Relaxed structures: Fm-3m YN(100) on P4/nmm PrSF(001)

5 cells of YN(100) on 4 of PrSF(001), with [031] along [100]; the film is strained by +2.8% and +2.8% in the plane and −1.1% along its normal. The learned potential PET-MAD placed the film on the substrate, for up to three pairs of terminations. DFT then relaxed up to 6 Å on each side of the interface, with the rest of the substrate held and the rest of the film rigid, and the same atoms of each slab alone.

The interface (24 F, 50 N, 24 Pr, 24 S and 50 Y atoms), relaxed in r2SCAN+rVV10:
172
Lattice="7.9439 0 0 0 7.9439 0 0 0 57.6" pbc="T T F"
S 1.99 0 6.932
S 5.963 0 6.932
S 1.99 3.972 6.932
S 5.963 3.972 6.932
Pr 0.005 1.981 7.862
Pr 3.977 1.981 7.862
Pr 0.005 5.952 7.862
Pr 3.977 5.952 7.862
F 1.989 1.982 9.505
F 5.961 1.982 9.505
F 0.007 3.968 9.507
F 3.978 3.968 9.507
F 1.989 5.954 9.505
F 5.961 5.954 9.505
F 0.007 7.939 9.507
F 3.978 7.939 9.507
Pr 1.987 3.97 11.132
Pr 5.959 3.97 11.132
Pr 1.987 7.942 11.132
Pr 5.959 7.942 11.132
S 0 1.986 12.001
S 3.972 1.986 12.001
S 0 5.958 12.001
S 3.972 5.958 12.001
S 1.986 0 14.074
S 5.958 0 14.074
S 1.986 3.972 14.074
S 5.958 3.972 14.074
Pr 0 1.986 14.92
Pr 3.972 1.986 14.92
Pr 0 5.958 14.92
Pr 3.972 5.958 14.92
F 0 0 16.502
F 3.972 0 16.502
F 1.986 1.986 16.502
F 5.958 1.986 16.502
F 0 3.972 16.502
F 3.972 3.972 16.502
F 1.986 5.958 16.502
F 5.958 5.958 16.502
Pr 1.986 0 18.083
Pr 5.958 0 18.083
Pr 1.986 3.972 18.083
Pr 5.958 3.972 18.083
S 0 1.986 18.929
S 3.972 1.986 18.929
S 0 5.958 18.929
S 3.972 5.958 18.929
S 1.986 0 21.003
S 5.958 0 21.003
S 1.986 3.972 21.003
S 5.958 3.972 21.003
Pr 0.017 1.987 21.86
Pr 3.97 2.001 21.858
Pr 0.003 5.939 21.86
Pr 3.955 5.954 21.858
F 3.975 0.021 23.442
F 5.983 1.983 23.443
F 5.931 5.956 23.441
F 0.002 7.914 23.441
F 2.016 1.987 23.461
F 0.007 3.94 23.461
F 3.966 3.994 23.462
F 1.962 5.947 23.462
Pr 5.955 3.972 25.017
Pr 1.99 7.934 25.016
Pr 5.962 7.941 24.961
Pr 1.986 3.959 25.184
S 0.064 1.898 25.962
S 4.052 2.034 25.963
S 7.865 5.89 25.962
S 3.919 6.028 25.965
Y 1.163 1.458 28.903
Y 4.4 3.03 28.895
N 1.99 3.877 28.862
Y 7.537 4.679 28.902
Y 2.812 6.266 28.895
N 3.559 0.611 29.003
N 6.685 2.282 29.011
N 5.254 5.407 29
N 0.436 7.122 29.01
Y 5.969 7.827 29.014
Y 3.564 0.693 31.289
N 1.198 1.5 31.269
Y 6.771 2.288 31.293
N 4.354 3.061 31.271
Y 1.997 3.859 31.253
N 7.577 4.655 31.266
Y 5.158 5.426 31.288
N 2.793 6.22 31.268
Y 0.425 7.023 31.291
N 5.965 7.826 31.272
N 3.583 0.68 33.696
Y 1.2 1.475 33.696
N 6.761 2.269 33.696
Y 4.378 3.063 33.696
N 1.994 3.858 33.696
Y 7.555 4.652 33.696
N 5.172 5.447 33.696
Y 2.789 6.241 33.696
N 0.406 7.035 33.696
Y 5.966 7.83 33.696
Y 3.583 0.68 36.114
N 1.2 1.475 36.114
Y 6.761 2.269 36.114
N 4.378 3.063 36.114
Y 1.994 3.858 36.114
N 7.555 4.652 36.114
Y 5.172 5.447 36.114
N 2.789 6.241 36.114
Y 0.406 7.035 36.114
N 5.966 7.83 36.114
N 3.583 0.68 38.532
Y 1.2 1.475 38.532
N 6.761 2.269 38.532
Y 4.378 3.063 38.532
N 1.994 3.858 38.532
Y 7.555 4.652 38.532
N 5.172 5.447 38.532
Y 2.789 6.241 38.532
N 0.406 7.035 38.532
Y 5.966 7.83 38.532
Y 3.583 0.68 40.95
N 1.2 1.475 40.95
Y 6.761 2.269 40.95
N 4.378 3.063 40.95
Y 1.994 3.858 40.95
N 7.555 4.652 40.95
Y 5.172 5.447 40.95
N 2.789 6.241 40.95
Y 0.406 7.035 40.95
N 5.966 7.83 40.95
N 3.583 0.68 43.367
Y 1.2 1.475 43.367
N 6.761 2.269 43.367
Y 4.378 3.063 43.367
N 1.994 3.858 43.367
Y 7.555 4.652 43.367
N 5.172 5.447 43.367
Y 2.789 6.241 43.367
N 0.406 7.035 43.367
Y 5.966 7.83 43.367
Y 3.583 0.68 45.785
N 1.2 1.475 45.785
Y 6.761 2.269 45.785
N 4.378 3.063 45.785
Y 1.994 3.858 45.785
N 7.555 4.652 45.785
Y 5.172 5.447 45.785
N 2.789 6.241 45.785
Y 0.406 7.035 45.785
N 5.966 7.83 45.785
N 3.578 0.678 48.226
Y 1.203 1.474 48.21
N 6.756 2.267 48.226
Y 4.381 3.063 48.21
N 1.99 3.856 48.226
Y 7.559 4.652 48.21
N 5.167 5.445 48.226
Y 2.792 6.241 48.21
N 0.401 7.033 48.226
Y 5.97 7.829 48.21
Y 3.583 0.676 50.549
N 1.195 1.47 50.524
Y 6.761 2.264 50.549
N 4.373 3.059 50.524
Y 1.994 3.853 50.549
N 7.55 4.648 50.524
Y 5.172 5.442 50.549
N 2.784 6.237 50.524
Y 0.406 7.031 50.549
N 5.961 7.825 50.524

The strained slab of Fm-3m YN(100) alone (50 N and 50 Y atoms), relaxed in r2SCAN+rVV10:
100
Lattice="7.9439 0 0 0 7.9439 0 0 0 35.84" pbc="T T F"
Y 1.207 1.463 7.118
Y 4.384 3.05 7.118
Y 7.56 4.64 7.118
Y 2.794 6.229 7.118
Y 5.973 7.817 7.118
N 3.576 0.674 7.153
N 6.753 2.262 7.153
N 1.988 3.85 7.154
N 5.167 5.44 7.153
N 0.4 7.028 7.154
N 1.202 1.465 9.441
N 4.38 3.054 9.441
N 7.557 4.642 9.441
N 2.791 6.232 9.441
N 5.969 7.82 9.441
Y 3.586 0.668 9.46
Y 6.763 2.258 9.46
Y 1.997 3.846 9.46
Y 5.174 5.435 9.46
Y 0.408 7.024 9.46
N 3.586 0.671 11.876
Y 1.202 1.465 11.876
N 6.763 2.259 11.876
Y 4.38 3.054 11.876
N 1.997 3.848 11.876
Y 7.558 4.643 11.876
N 5.174 5.437 11.876
Y 2.791 6.231 11.876
N 0.408 7.026 11.876
Y 5.969 7.82 11.876
Y 3.586 0.671 14.294
N 1.202 1.465 14.294
Y 6.763 2.259 14.294
N 4.38 3.054 14.294
Y 1.997 3.848 14.294
N 7.558 4.643 14.294
Y 5.174 5.437 14.294
N 2.791 6.231 14.294
Y 0.408 7.026 14.294
N 5.969 7.82 14.294
N 3.586 0.671 16.711
Y 1.202 1.465 16.711
N 6.763 2.259 16.711
Y 4.38 3.054 16.711
N 1.997 3.848 16.711
Y 7.558 4.643 16.711
N 5.174 5.437 16.711
Y 2.791 6.231 16.711
N 0.408 7.026 16.711
Y 5.969 7.82 16.711
Y 3.586 0.671 19.129
N 1.202 1.465 19.129
Y 6.763 2.259 19.129
N 4.38 3.054 19.129
Y 1.997 3.848 19.129
N 7.558 4.643 19.129
Y 5.174 5.437 19.129
N 2.791 6.231 19.129
Y 0.408 7.026 19.129
N 5.969 7.82 19.129
N 3.586 0.671 21.547
Y 1.202 1.465 21.547
N 6.763 2.259 21.547
Y 4.38 3.054 21.547
N 1.997 3.848 21.547
Y 7.558 4.643 21.547
N 5.174 5.437 21.547
Y 2.791 6.231 21.547
N 0.408 7.026 21.547
Y 5.969 7.82 21.547
Y 3.586 0.671 23.965
N 1.202 1.465 23.965
Y 6.763 2.259 23.965
N 4.38 3.054 23.965
Y 1.997 3.848 23.965
N 7.558 4.643 23.965
Y 5.174 5.437 23.965
N 2.791 6.231 23.965
Y 0.408 7.026 23.965
N 5.969 7.82 23.965
N 3.581 0.668 26.405
Y 1.206 1.465 26.389
N 6.758 2.257 26.405
Y 4.383 3.053 26.389
N 1.992 3.846 26.405
Y 7.561 4.642 26.389
N 5.17 5.435 26.405
Y 2.795 6.231 26.389
N 0.403 7.024 26.405
Y 5.972 7.82 26.389
Y 3.586 0.666 28.728
N 1.198 1.46 28.703
Y 6.763 2.255 28.728
N 4.375 3.049 28.703
Y 1.997 3.843 28.728
N 7.553 4.638 28.703
Y 5.174 5.432 28.728
N 2.786 6.227 28.703
Y 0.408 7.021 28.728
N 5.964 7.816 28.703
